Li2Se2BiPS2 (Pm)

This crystal was built from LiSeAsS (Pm; itself a constructed crystal) by making a 3 + 3 superlattice of As and P (001) planes (on the ordered crystal's own axes), then replacing As by Bi.

We optimised the atoms and lattice with plane-wave PBEsol in GPAW, keeping the symmetry. We then ran the hybrid HSE06 (VASP) on the result. For comparison we relaxed it with the machine-learned potential PET-MAD-S 1.6.

Computing times, on virtual CPUs of a shared AMD EPYC server
Method | k-points | One run
PBEsol (GPAW) | 8×8×1 | 6.1 min on 8 CPUs
r2SCAN (VASP) | 8×8×1 | not given
MGGAC (VASP) | 8×8×1 | not given
HSE06 (VASP) | 8×8×1 | not given
PET-MAD-S 1.6 | n/a | under 1 s on 1 CPU
One run is the wall time to compute the 24-atom cell from scratch, at fixed geometry with those k-points, plus any analysis of its bands, orbitals and charges, which differs between methods. HSE06 (VASP) takes its exact exchange from every second k-point along each axis.

Spin-orbit coupling is left out of the properties listed below, though the crystal holds Bi. The formation energy's elemental references include orthorhombic P and the S8 molecule.

Property | PBEsol | HSE06 | PET-MAD-S 1.6
Band gap (eV) | 0.00 | 0.30 | n/a
Formation energy (eV/atom) | −0.606 | n/a | −0.695
Volume per atom (Å³) | 21.57 | n/a | 22.58

It has no band gap in PBEsol.

At 0 K, PET-MAD-S 1.6 finds a vibration that is very soft or unstable.

The crystal is monoclinic (Pm). Its primitive cell in POSCAR format:
Li2Se2BiPS2
1.0
0 -3.8119 0
-3.9865 0 -0.0164
1.7428 0 -34.0661
Li S P Bi Se
6 6 3 3 6
Direct
0 0.8927 0.9852
0 0.9748 0.1634
0 0.0491 0.3393
0 0.1234 0.5156
0 0.0287 0.6716
0 0.9601 0.8285
0.5 0.4364 0.9819
0.5 0.4728 0.1582
0.5 0.5472 0.334
0.5 0.626 0.5097
0.5 0.5731 0.6683
0.5 0.5047 0.8253
0.5 0.3852 0.9214
0.5 0.5217 0.6078
0.5 0.454 0.7648
0.5 0.4447 0.0853
0.5 0.517 0.2611
0.5 0.5915 0.437
0 0.0024 0.9076
0 0.9378 0.0639
0 0.0082 0.2408
0 0.0831 0.4169
0 0.1391 0.5939
0 0.072 0.7507